Relaxed structures from a DFT study of an O vacancy holding one H in amorphous Ga-Zn oxide (Ga:Zn = 5:1)

They can include metastable forms and reference structures, such as a clean host or a free molecule. Learned potentials proposed many of the starting structures, and made any amorphous part.

A periodic cell (Ga60HO101Zn12, charge +1), relaxed in r2SCAN:
174
Lattice="12.803 0 0 0 12.803 0 0 0 12.803" pbc="T T T"
O 2.411 8.181 0.034
O 0.424 2.085 0.076
Zn 11.807 10.639 0.087
Ga 9.567 3.134 0.277
Ga 2.377 9.97 0.255
O 10.12 1.417 0.406
Ga 3.904 7.219 0.4
O 5.34 0.219 0.568
O 7.615 6.344 0.551
O 9.036 11.764 0.601
Ga 2.152 2.172 0.789
O 11.049 4.23 0.78
Ga 6.824 7.986 0.85
O 10.432 9.289 0.821
O 12.64 7.314 0.936
Ga 7.161 12.475 0.935
O 5.476 4.222 1.016
Ga 5.819 2.089 1.151
O 11.94 12.259 1.274
O 2.293 0.35 1.39
O 1.015 10.473 1.44
O 3.817 10.523 1.409
O 8.342 3.614 1.577
Ga 7.054 4.951 1.572
Zn 1.125 5.913 1.56
Ga 8.675 10.122 1.64
Ga 3.995 12.358 1.622
O 5.134 8.01 1.651
O 3.055 6.123 1.846
Ga 10.183 12.684 1.781
O 7.325 1.286 2.007
Ga 11.36 8.123 1.955
O 4.348 2.238 2.224
O 1.916 3.359 2.192
O 7.02 11.163 2.236
Ga 0.755 12.368 2.219
Zn 3.82 4.181 2.262
O 7.983 8.518 2.323
Ga 11.003 4.989 2.475
O 10.274 6.755 2.744
Ga 4.394 9.299 2.8
O 9.851 11.008 2.854
Ga 8.655 2.358 2.99
O 12.726 5.34 2.973
Ga 1.11 9.572 3.088
O 9.974 1.015 3.207
O 0.116 1.129 3.205
O 7.254 5.724 3.203
Ga 8.553 7.125 3.35
O 2.672 8.629 3.317
O 4.663 12.578 3.322
O 10.137 3.821 3.523
O 12.324 8.693 3.465
Ga 3.338 6.7 3.622
Ga 1.266 2.525 3.698
O 1.175 11.342 3.785
Ga 4.412 1.482 3.917
O 4.373 5.07 3.931
Ga 6.294 11.608 3.91
O 4.833 7.678 4.246
O 5.163 10.147 4.27
Ga 11.389 0.889 4.471
Ga 6.2 6.455 4.548
O 2.837 2.191 4.631
Ga 9.72 10.755 4.636
Ga 0.352 5.273 4.747
O 8.22 2.699 4.769
O 1.945 6.25 4.819
O 5.455 2.572 4.964
O 7.791 7.376 4.99
O 0.513 3.482 5.103
Zn 11.387 7.892 5.109
O 7.882 10.79 5.124
O 6.509 0.149 5.183
Ga 9.807 3.55 5.314
O 10.007 9.108 5.4
O 10.761 12.075 5.381
Ga 1.42 12.18 5.383
Ga 4.734 4.182 5.535
O 0.073 0.599 5.723
O 10.971 2.198 5.742
O 11.975 6.208 5.78
Ga 4.681 9.053 5.761
O 3.014 0.042 5.871
Ga 6.99 1.867 5.88
Zn 8.055 8.944 6.047
O 5.826 5.562 6.104
H 1.313 8.431 6.407
Ga 3.031 1.993 6.543
Ga 2.254 7.014 6.451
Ga 12.644 2.4 6.64
O 9.675 4.841 6.554
O 3.43 10.229 6.605
Ga 7.371 11.919 6.587
O 3.934 7.562 6.675
O 0.638 11.07 6.699
O 3.555 3.807 6.878
O 6.155 8.659 6.938
Ga 11.799 12.062 6.928
O 8.122 0.725 7.086
Ga 4.024 12.105 7.204
O 6.664 3.107 7.31
Ga 1.818 9.818 7.324
O 5.701 11.41 7.333
O 1.478 1.862 7.533
Ga 11.288 5.38 7.459
Ga 5.57 6.8 7.52
O 4.408 1.219 7.593
Zn 8.101 4.456 7.744
O 12.291 3.823 7.812
O 7.984 10.523 7.848
O 1.791 6.107 7.921
O 12.08 0.641 8.242
O 7.249 6.158 8.21
O 10.929 11.064 8.299
O 11.981 7.018 8.371
Ga 6.221 9.989 8.446
Ga 5.534 2.336 8.548
Zn 3.282 4.803 8.54
O 9.522 8.272 8.545
O 2.806 11.927 8.685
Ga 1.235 0.39 8.795
Ga 8.444 1.3 8.81
O 9.122 2.982 8.773
Ga 9.477 10.105 8.833
O 4.5 6.328 8.984
Ga 0.862 7.246 8.988
O 1.421 9.088 8.976
O 10.225 5.4 9.13
Ga 7.977 7.454 9.204
Zn 0.468 3.225 9.408
O 6.719 1.275 9.514
O 6.571 8.538 9.592
Ga 10.617 7.128 9.685
Ga 11.333 12.359 9.651
O 0.38 11.818 9.775
O 9.516 0.238 9.86
O 4.544 3.238 9.857
Ga 10.152 3.792 10.03
O 2.089 4.16 9.971
O 5.375 10.735 10.034
O 1.486 1.581 10.168
Ga 3.85 11.711 10.257
Ga 1.17 10.332 10.366
Ga 3.123 2.236 10.578
Ga 5.172 6.551 10.648
O 9.197 10.309 10.648
O 4.242 0.614 10.759
O 11.796 3.362 10.771
O 1.116 6.862 10.754
O 8.816 7.103 10.802
O 6.262 5.131 11.033
Ga 6.047 0.856 11.191
O 11.265 7.866 11.196
Ga 2.072 5.358 11.323
Zn 6.292 9.546 11.294
O 2.686 10.803 11.377
Ga 9.129 12.021 11.439
O 9.081 3.924 11.53
O 11.139 12.085 11.53
Zn 8.049 5.543 11.611
Zn 9.486 8.716 11.845
O 0.342 9.664 11.842
O 7.331 12.51 11.83
Ga 5.092 3.936 11.85
O 3.805 5.716 11.866
O 5.326 7.847 11.948
Ga 0.128 7.823 12.013
O 6.189 2.425 12.16
O 3.337 2.876 12.326
Zn 11.882 0.81 12.505
Ga 12.45 3.707 12.476
O 0.972 4.92 12.69
O 7.62 9.376 12.721

A periodic cell (Ga60HO101Zn12, charge +1), relaxed in HSE06:
174
Lattice="12.803 0 0 0 12.803 0 0 0 12.803" pbc="T T T"
O 2.419 8.194 0.041
O 0.425 2.089 0.069
Zn 11.793 10.648 0.08
Ga 9.568 3.141 0.287
Ga 2.389 9.976 0.264
O 10.115 1.426 0.418
Ga 3.9 7.224 0.398
O 5.347 0.211 0.586
O 7.593 6.338 0.552
O 9.04 11.764 0.603
Ga 2.145 2.166 0.786
O 11.055 4.223 0.79
O 10.43 9.29 0.825
O 12.631 7.318 0.924
Ga 6.825 7.987 0.853
Ga 7.167 12.474 0.94
O 5.478 4.207 1.013
Ga 5.824 2.075 1.155
O 11.941 12.261 1.279
O 2.298 0.352 1.398
O 1.027 10.481 1.441
O 3.819 10.531 1.418
O 8.339 3.611 1.584
Ga 7.048 4.943 1.571
Zn 1.122 5.926 1.552
O 5.133 8.025 1.636
Ga 8.679 10.124 1.641
Ga 3.999 12.362 1.636
Ga 10.184 12.681 1.785
O 3.055 6.132 1.851
Ga 11.358 8.122 1.95
O 7.337 1.285 2.001
O 4.371 2.233 2.238
O 1.929 3.34 2.194
O 7.032 11.169 2.243
Ga 0.759 12.366 2.22
Zn 3.825 4.175 2.263
O 7.992 8.516 2.311
Ga 11.01 4.989 2.479
O 10.27 6.752 2.731
Ga 4.39 9.295 2.8
O 9.846 11.014 2.858
Ga 8.66 2.351 2.991
O 12.728 5.345 2.975
Ga 1.113 9.577 3.083
O 9.99 1.02 3.203
O 0.13 1.123 3.217
O 7.239 5.732 3.192
Ga 8.549 7.117 3.33
O 2.672 8.636 3.317
O 4.666 12.578 3.334
O 10.129 3.834 3.523
O 12.33 8.693 3.451
Ga 3.34 6.696 3.624
Ga 1.281 2.517 3.701
O 1.17 11.342 3.786
Ga 4.423 1.482 3.924
O 4.355 5.061 3.939
Ga 6.295 11.605 3.912
O 4.833 7.674 4.236
O 5.168 10.139 4.266
Ga 11.397 0.888 4.473
Ga 6.202 6.462 4.548
O 2.844 2.172 4.638
Ga 9.725 10.762 4.639
Ga 0.361 5.281 4.746
O 8.231 2.687 4.769
O 1.944 6.269 4.824
O 5.459 2.57 4.976
O 7.798 7.373 4.969
O 0.533 3.49 5.093
Zn 11.403 7.904 5.107
O 7.891 10.796 5.132
O 6.524 0.147 5.178
Ga 9.812 3.546 5.309
O 10.015 9.116 5.393
O 10.767 12.079 5.383
Ga 1.415 12.18 5.383
Ga 4.736 4.181 5.537
O 0.072 0.597 5.727
O 10.992 2.21 5.728
O 11.977 6.207 5.776
Ga 4.686 9.059 5.762
O 3.005 0.032 5.881
Ga 6.997 1.865 5.882
Zn 8.057 8.943 6.021
O 5.82 5.568 6.096
Ga 2.26 7.041 6.448
H 1.308 8.448 6.409
Ga 3.033 1.986 6.548
Ga 12.661 2.413 6.625
O 9.686 4.823 6.559
O 3.434 10.226 6.617
Ga 7.37 11.922 6.589
O 3.943 7.567 6.664
O 0.635 11.067 6.695
O 3.563 3.797 6.879
O 6.16 8.662 6.93
Ga 11.801 12.062 6.931
O 8.115 0.725 7.094
Ga 4.021 12.103 7.208
O 6.667 3.096 7.316
Ga 1.823 9.838 7.339
O 5.699 11.412 7.327
O 1.476 1.853 7.524
Ga 11.294 5.375 7.456
Ga 5.575 6.804 7.516
O 4.405 1.214 7.596
Zn 8.105 4.453 7.748
O 12.306 3.826 7.802
O 1.795 6.142 7.918
O 7.981 10.542 7.86
O 12.084 0.627 8.249
O 7.25 6.163 8.202
O 10.926 11.065 8.299
O 11.979 7.016 8.372
Ga 6.224 9.998 8.441
Ga 5.533 2.328 8.548
Zn 3.262 4.815 8.525
O 9.518 8.28 8.55
O 2.803 11.926 8.688
Ga 1.228 0.39 8.795
Ga 8.443 1.3 8.815
O 9.114 2.982 8.801
Ga 9.473 10.111 8.832
O 4.508 6.322 8.977
Ga 0.855 7.26 8.987
O 1.413 9.099 8.979
O 10.238 5.395 9.129
Ga 7.972 7.459 9.195
Zn 0.471 3.231 9.412
O 6.719 1.273 9.516
O 6.577 8.548 9.573
Ga 11.329 12.352 9.65
Ga 10.607 7.127 9.673
O 0.379 11.818 9.781
O 9.513 0.233 9.857
O 4.545 3.211 9.866
Ga 10.15 3.8 10.042
O 2.085 4.181 9.965
O 5.36 10.723 10.026
O 1.501 1.586 10.153
Ga 3.843 11.697 10.257
Ga 1.161 10.333 10.377
Ga 3.137 2.208 10.585
O 9.209 10.315 10.646
Ga 5.144 6.523 10.653
O 4.249 0.591 10.77
O 11.796 3.372 10.775
O 1.103 6.875 10.753
O 8.803 7.096 10.786
O 6.241 5.116 11.041
Ga 6.053 0.849 11.188
O 11.242 7.854 11.191
Ga 2.058 5.369 11.317
Zn 6.268 9.516 11.285
O 2.677 10.8 11.381
Ga 9.129 12.021 11.436
O 9.09 3.939 11.546
O 11.134 12.097 11.527
Zn 8.031 5.545 11.608
Zn 9.47 8.713 11.837
O 0.32 9.662 11.836
O 7.336 12.515 11.838
Ga 5.087 3.911 11.854
O 3.785 5.719 11.87
O 5.313 7.83 11.933
Ga 0.098 7.827 12.003
O 6.183 2.408 12.166
O 3.337 2.859 12.326
Zn 11.868 0.818 12.521
Ga 12.45 3.71 12.477
O 0.968 4.922 12.686
O 7.611 9.367 12.715

A periodic cell (Ga60HO101Zn12, net moment 1 μB), relaxed in r2SCAN:
174
Lattice="12.803 0 0 0 12.803 0 0 0 12.803" pbc="T T T"
O 2.407 8.172 0.047
O 0.439 2.079 0.078
Zn 11.84 10.635 0.088
Ga 2.372 9.968 0.229
Ga 9.58 3.132 0.284
O 10.124 1.412 0.411
Ga 3.909 7.22 0.404
O 7.609 6.345 0.543
O 5.352 0.22 0.585
O 9.043 11.761 0.619
Ga 2.163 2.174 0.804
O 11.068 4.209 0.795
O 10.442 9.297 0.826
O 12.642 7.312 0.924
Ga 6.848 7.99 0.88
O 5.477 4.225 1.028
Ga 7.171 12.472 0.954
Ga 5.824 2.09 1.169
O 11.946 12.26 1.287
O 2.305 0.352 1.4
O 1.031 10.496 1.432
O 3.822 10.514 1.398
O 8.342 3.609 1.575
Ga 7.061 4.953 1.57
Zn 1.128 5.926 1.567
O 5.147 8.019 1.639
Ga 4.001 12.344 1.623
Ga 8.697 10.119 1.658
Ga 10.192 12.679 1.796
O 3.059 6.13 1.865
O 7.332 1.284 2.023
Ga 11.363 8.111 1.963
O 4.355 2.243 2.24
O 1.925 3.364 2.2
O 7.027 11.156 2.249
Ga 0.762 12.38 2.231
Zn 3.824 4.191 2.278
O 8.007 8.516 2.344
Ga 11.019 4.988 2.486
O 10.254 6.726 2.66
Ga 4.397 9.288 2.809
O 9.852 11.019 2.878
Ga 8.662 2.361 2.998
O 12.74 5.342 2.989
Ga 1.107 9.582 3.079
O 9.986 1.022 3.212
O 0.122 1.154 3.193
O 7.26 5.728 3.197
O 2.669 8.639 3.305
O 4.669 12.572 3.321
Ga 8.588 7.115 3.371
O 12.322 8.721 3.434
O 10.127 3.825 3.525
Ga 1.268 2.548 3.714
Ga 3.316 6.709 3.653
O 1.162 11.351 3.802
Ga 4.405 1.47 3.928
Ga 6.294 11.597 3.921
O 4.351 5.072 3.958
O 4.838 7.683 4.216
O 5.164 10.142 4.282
Ga 11.402 0.899 4.474
Ga 6.196 6.455 4.537
O 2.837 2.191 4.643
Ga 9.73 10.752 4.663
O 8.222 2.685 4.778
Ga 0.343 5.32 4.78
O 1.928 6.311 4.864
O 5.459 2.563 4.966
O 7.793 7.363 4.989
O 0.524 3.514 5.113
O 7.884 10.788 5.145
O 6.504 0.141 5.189
Ga 9.806 3.551 5.318
Zn 11.652 8.133 5.361
O 10.007 9.103 5.408
O 10.783 12.08 5.39
Ga 1.43 12.195 5.401
Ga 4.749 4.177 5.547
O 0.089 0.636 5.705
O 10.979 2.209 5.742
O 3.049 0.033 5.843
O 11.92 6.198 5.79
Ga 4.669 9.053 5.786
Ga 6.987 1.857 5.89
Zn 8.07 8.928 6.036
O 5.894 5.523 6.09
H 0.258 8.792 6.108
Ga 2.269 7.105 6.505
Ga 3.06 1.969 6.558
Ga 12.664 2.415 6.635
O 9.657 4.817 6.574
O 4.023 7.469 6.625
O 3.311 10.159 6.559
Ga 7.336 11.905 6.602
O 0.703 11.199 6.813
O 3.59 3.781 6.9
O 6.183 8.652 6.942
Ga 11.813 12.076 6.942
O 8.102 0.707 7.102
Ga 1.587 9.568 7.066
Ga 3.953 12.012 7.199
O 6.667 3.088 7.327
O 5.644 11.335 7.288
Ga 11.284 5.377 7.449
O 1.494 1.85 7.529
Ga 5.607 6.765 7.511
O 4.428 1.182 7.593
O 12.285 3.812 7.827
Zn 8.1 4.434 7.756
O 1.797 6.08 7.919
O 7.965 10.57 7.904
O 7.268 6.144 8.228
O 12.08 0.649 8.253
O 10.934 11.067 8.312
O 11.977 6.988 8.385
Zn 3.276 4.804 8.534
Ga 6.221 9.974 8.457
Ga 5.526 2.31 8.554
O 9.523 8.285 8.555
O 2.832 11.971 8.725
Ga 1.249 0.37 8.789
Ga 8.442 1.283 8.823
O 9.122 2.964 8.794
Ga 9.475 10.119 8.847
O 1.329 9.088 8.903
O 4.519 6.306 8.979
Ga 0.867 7.243 8.971
O 10.209 5.394 9.135
Ga 7.985 7.454 9.213
Zn 0.477 3.213 9.409
O 6.719 1.26 9.532
O 6.57 8.523 9.604
Ga 10.622 7.122 9.69
Ga 11.346 12.361 9.664
O 0.387 11.844 9.825
O 9.523 0.232 9.874
O 4.555 3.218 9.876
Ga 10.161 3.788 10.033
O 2.098 4.154 9.978
O 5.404 10.745 10.043
O 1.493 1.581 10.16
Ga 1.184 10.315 10.298
Ga 3.87 11.714 10.265
Ga 3.126 2.225 10.589
Ga 5.171 6.545 10.646
O 1.127 6.863 10.746
O 9.204 10.308 10.665
O 4.248 0.609 10.807
O 11.804 3.36 10.779
O 8.825 7.105 10.811
O 6.264 5.127 11.042
Ga 6.054 0.857 11.213
O 11.274 7.869 11.197
Ga 2.075 5.36 11.321
Zn 6.289 9.532 11.307
O 2.703 10.764 11.343
O 9.095 3.928 11.54
Ga 9.139 12.019 11.456
O 11.14 12.082 11.547
Zn 8.053 5.542 11.609
O 0.372 9.671 11.822
Ga 5.092 3.93 11.857
O 3.807 5.708 11.874
O 5.302 7.851 11.933
Zn 9.502 8.717 11.857
O 7.344 12.517 11.85
Ga 0.144 7.832 12.006
O 6.201 2.428 12.18
O 3.344 2.872 12.337
Zn 11.89 0.807 12.517
Ga 12.465 3.703 12.482
O 0.983 4.918 12.697
O 7.624 9.371 12.732

A periodic cell (Ga60HO101Zn12, net moment 1 μB), relaxed in HSE06:
174
Lattice="12.803 0 0 0 12.803 0 0 0 12.803" pbc="T T T"
O 0.437 2.084 0.074
O 2.412 8.184 0.053
Zn 11.827 10.644 0.082
Ga 2.382 9.973 0.239
Ga 9.578 3.14 0.294
O 10.118 1.422 0.422
Ga 3.904 7.224 0.4
O 7.587 6.34 0.545
O 5.359 0.21 0.603
O 9.047 11.761 0.621
Ga 2.155 2.167 0.8
O 11.071 4.204 0.805
O 10.439 9.298 0.83
O 12.631 7.315 0.912
Ga 6.849 7.992 0.886
O 5.478 4.213 1.024
Ga 7.177 12.471 0.958
Ga 5.831 2.074 1.173
O 11.948 12.263 1.292
O 2.31 0.354 1.406
O 1.04 10.502 1.432
O 3.822 10.522 1.407
O 8.338 3.606 1.582
Ga 7.054 4.945 1.571
Zn 1.124 5.939 1.557
O 5.145 8.034 1.623
Ga 4.005 12.347 1.638
Ga 8.703 10.123 1.66
Ga 10.194 12.677 1.801
O 3.059 6.138 1.867
O 7.344 1.283 2.018
Ga 11.363 8.113 1.96
O 1.939 3.345 2.202
Ga 0.767 12.378 2.232
O 4.378 2.238 2.254
Zn 3.828 4.183 2.279
O 8.016 8.515 2.332
O 7.04 11.162 2.257
Ga 11.025 4.989 2.49
O 10.253 6.725 2.653
Ga 4.392 9.284 2.808
O 9.848 11.025 2.883
Ga 8.667 2.356 2.999
O 12.742 5.345 2.989
Ga 1.11 9.587 3.076
O 10.002 1.029 3.208
O 0.137 1.147 3.206
O 7.246 5.737 3.187
Ga 8.584 7.107 3.35
O 2.669 8.645 3.306
O 4.671 12.571 3.333
O 12.328 8.723 3.42
O 10.119 3.839 3.526
Ga 1.285 2.538 3.717
Ga 3.32 6.704 3.652
O 1.164 11.352 3.799
Ga 4.419 1.47 3.936
Ga 6.296 11.594 3.924
O 4.335 5.062 3.963
O 4.838 7.676 4.205
O 5.171 10.132 4.276
Ga 11.41 0.901 4.477
Ga 6.2 6.464 4.539
O 2.848 2.174 4.649
Ga 9.736 10.761 4.668
O 8.233 2.674 4.779
Ga 0.353 5.323 4.777
O 1.931 6.322 4.864
O 5.465 2.563 4.975
O 7.802 7.36 4.97
O 0.545 3.518 5.104
O 6.519 0.139 5.185
O 7.893 10.793 5.154
Ga 9.81 3.549 5.313
Zn 11.659 8.134 5.36
O 10.019 9.117 5.409
O 10.785 12.089 5.393
Ga 1.424 12.195 5.399
Ga 4.75 4.175 5.546
O 0.088 0.634 5.71
O 11 2.224 5.728
O 11.925 6.187 5.787
Ga 4.674 9.064 5.79
O 3.037 0.027 5.856
Ga 6.994 1.856 5.892
Zn 8.074 8.927 6.011
O 5.884 5.531 6.082
H 0.306 8.757 6.104
Ga 2.278 7.12 6.497
Ga 3.062 1.964 6.562
Ga 12.68 2.426 6.622
O 9.666 4.8 6.579
O 4.03 7.481 6.619
O 3.319 10.164 6.569
Ga 7.336 11.909 6.605
O 0.689 11.183 6.792
O 3.597 3.775 6.898
O 6.188 8.659 6.934
Ga 11.813 12.077 6.945
O 8.095 0.71 7.109
Ga 1.6 9.584 7.082
Ga 3.952 12.014 7.204
O 6.67 3.08 7.332
O 5.644 11.34 7.286
Ga 11.29 5.37 7.447
O 1.493 1.844 7.522
Ga 5.608 6.772 7.508
O 4.428 1.18 7.593
O 12.298 3.813 7.818
Zn 8.103 4.433 7.761
O 1.798 6.113 7.914
O 7.961 10.59 7.918
O 7.267 6.152 8.221
O 12.086 0.637 8.26
O 10.928 11.07 8.311
O 11.972 6.987 8.385
Zn 3.256 4.814 8.518
Ga 6.224 9.986 8.454
Ga 5.526 2.304 8.553
O 9.516 8.293 8.56
O 2.831 11.979 8.727
Ga 1.243 0.373 8.793
Ga 8.44 1.284 8.827
O 9.112 2.966 8.821
Ga 9.47 10.126 8.847
O 1.324 9.095 8.909
O 4.524 6.3 8.971
Ga 0.858 7.255 8.97
O 10.222 5.39 9.135
Ga 7.977 7.462 9.204
Zn 0.478 3.219 9.415
O 6.719 1.26 9.534
O 6.574 8.536 9.585
Ga 10.611 7.122 9.678
Ga 11.344 12.355 9.663
O 0.386 11.842 9.823
O 9.521 0.23 9.871
O 4.555 3.192 9.884
Ga 10.157 3.796 10.046
O 2.094 4.173 9.972
O 5.386 10.735 10.037
O 1.506 1.587 10.151
Ga 1.173 10.315 10.309
Ga 3.86 11.703 10.266
Ga 3.14 2.199 10.596
Ga 5.14 6.516 10.65
O 1.111 6.873 10.745
O 9.215 10.315 10.665
O 4.255 0.588 10.819
O 11.802 3.37 10.784
O 8.809 7.099 10.796
O 6.242 5.113 11.051
Ga 6.06 0.851 11.211
O 11.25 7.857 11.191
Ga 2.059 5.37 11.316
Zn 6.262 9.503 11.298
O 2.691 10.761 11.347
Ga 9.139 12.021 11.453
O 11.137 12.095 11.544
O 9.102 3.944 11.555
Zn 8.033 5.545 11.606
Zn 9.484 8.715 11.849
O 0.349 9.666 11.816
Ga 5.086 3.908 11.863
O 3.786 5.709 11.877
O 5.284 7.834 11.916
O 7.351 12.523 11.859
Ga 0.113 7.835 11.995
O 6.193 2.412 12.186
O 3.343 2.857 12.337
Zn 11.876 0.815 12.533
Ga 12.462 3.706 12.484
O 0.977 4.92 12.692
O 7.613 9.363 12.725

A periodic cell (Ga60HO101Zn12, charge -1), relaxed in r2SCAN:
174
Lattice="12.803 0 0 0 12.803 0 0 0 12.803" pbc="T T T"
O 2.371 8.193 0.048
Zn 11.798 10.666 0.005
O 0.417 2.108 0.126
Ga 2.378 9.993 0.218
Ga 9.571 3.17 0.305
Ga 3.888 7.229 0.359
O 10.153 1.459 0.467
O 7.578 6.339 0.536
O 5.38 0.249 0.593
O 9.071 11.796 0.551
Ga 2.152 2.179 0.825
O 11.033 4.27 0.814
O 10.452 9.282 0.795
O 12.656 7.331 0.912
Ga 7.203 12.517 0.922
Ga 6.932 7.968 1.034
O 5.543 4.237 1.099
Ga 5.861 2.131 1.192
O 11.96 12.255 1.214
O 2.304 0.345 1.378
O 1.052 10.493 1.436
O 3.844 10.521 1.376
O 8.381 3.633 1.641
Zn 1.124 5.949 1.59
O 5.161 8.037 1.566
Ga 8.698 10.136 1.555
Ga 4.006 12.359 1.587
Ga 7.124 5 1.683
Ga 10.226 12.713 1.773
O 3.072 6.133 1.85
O 7.376 1.304 2.015
Ga 11.377 8.106 1.96
O 4.349 2.24 2.219
O 7.03 11.192 2.211
Ga 0.758 12.358 2.222
O 1.902 3.324 2.254
Zn 3.8 4.179 2.271
O 8.026 8.593 2.423
Ga 10.982 5.005 2.53
O 10.257 6.747 2.685
Ga 4.429 9.27 2.78
O 9.846 11.039 2.751
Ga 8.738 2.337 3.025
O 12.719 5.357 2.985
Ga 1.172 9.588 3.078
O 0.095 1.059 3.225
O 7.389 5.867 3.242
O 10.003 0.929 3.297
O 2.719 8.632 3.311
O 4.631 12.573 3.31
O 12.411 8.686 3.428
O 10.221 3.735 3.562
Ga 3.349 6.676 3.659
Ga 8.768 7.434 3.663
Ga 1.189 2.485 3.758
O 1.185 11.339 3.808
Ga 4.359 1.478 3.904
O 4.385 5.042 3.936
Ga 6.241 11.621 3.854
O 4.892 7.663 4.152
O 5.194 10.122 4.261
Ga 6.237 6.429 4.541
Ga 9.67 10.578 4.462
Ga 11.402 0.72 4.612
O 2.805 2.158 4.647
O 9.879 8.739 4.649
O 8.226 2.692 4.777
Ga 0.369 5.218 4.767
O 1.936 6.236 4.808
O 5.452 2.531 4.941
O 6.567 0.096 5.141
O 0.412 3.434 5.122
Zn 11.596 7.959 5.14
O 7.712 7.396 5.175
O 7.943 10.719 5.167
O 10.905 11.678 5.298
Ga 9.857 3.462 5.355
Ga 1.383 12.173 5.441
Ga 4.74 4.15 5.533
O 0.087 0.599 5.771
O 11.99 6.185 5.785
Ga 4.65 8.991 5.752
Ga 6.983 1.844 5.861
O 10.874 2.029 5.861
O 3.02 12.784 5.874
O 5.895 5.479 6.08
Zn 7.844 8.99 6.151
Ga 2.133 7.182 6.41
Ga 3.037 1.932 6.546
O 3.965 7.378 6.495
H 11.632 9.167 6.466
O 9.703 4.795 6.55
Ga 7.382 11.897 6.577
O 3.498 10.166 6.675
Ga 11.736 10.764 6.693
O 0.768 10.943 6.714
Ga 12.507 2.168 6.886
O 3.596 3.739 6.886
O 6.045 8.656 7.031
O 8.107 0.71 7.063
Ga 1.825 9.449 7.086
Ga 4.006 12.032 7.223
O 6.683 3.082 7.301
O 5.736 11.432 7.381
O 4.465 1.181 7.538
Ga 11.332 5.343 7.454
Ga 5.527 6.726 7.476
O 1.54 1.814 7.587
Zn 8.106 4.457 7.712
O 12.286 3.788 7.846
O 1.784 6.087 7.848
O 7.989 10.447 7.827
O 7.226 6.147 8.217
O 10.862 11.084 8.281
O 12 6.964 8.395
Ga 5.502 2.344 8.523
Zn 3.147 4.777 8.472
Ga 6.183 9.991 8.499
O 12.164 1.109 8.601
O 9.544 8.274 8.564
O 2.871 11.984 8.746
Ga 1.281 0.401 8.85
Ga 8.413 1.315 8.777
O 9.11 2.984 8.79
O 4.449 6.278 8.936
O 1.422 9.059 8.945
Ga 9.44 10.101 8.91
Ga 0.906 7.226 8.958
O 10.203 5.387 9.127
Ga 7.987 7.43 9.204
O 6.708 1.309 9.508
Zn 0.372 3.032 9.485
Ga 11.344 12.508 9.495
O 6.647 8.569 9.628
O 0.332 11.766 9.578
Ga 10.645 7.099 9.688
O 9.463 0.174 9.756
O 4.539 3.228 9.854
Ga 10.138 3.795 10.048
O 2.028 4.084 9.967
O 5.388 10.725 10.096
O 1.55 1.479 10.316
Ga 1.176 10.341 10.264
Ga 3.881 11.739 10.293
Ga 3.145 2.248 10.613
Ga 5.09 6.514 10.601
O 1.14 6.831 10.741
O 9.208 10.303 10.708
O 4.281 0.627 10.831
O 8.831 7.08 10.804
O 11.749 3.361 10.859
O 6.224 5.143 11.036
Ga 6.074 0.918 11.199
O 11.294 7.843 11.197
Ga 2.041 5.295 11.307
Zn 6.248 9.457 11.353
O 2.655 10.837 11.355
Ga 9.166 12.057 11.405
O 11.162 12.173 11.426
O 9.05 3.92 11.549
Zn 8.009 5.541 11.61
O 5.132 7.873 11.81
O 0.343 9.698 11.78
O 7.377 12.59 11.821
Ga 5.081 3.973 11.927
O 3.776 5.659 11.873
Zn 9.516 8.666 11.854
Ga 0.185 7.846 11.995
O 6.203 2.472 12.193
O 3.35 2.902 12.37
Zn 11.901 0.838 12.46
Ga 12.441 3.73 12.543
O 0.984 4.919 12.727
O 7.626 9.322 12.765
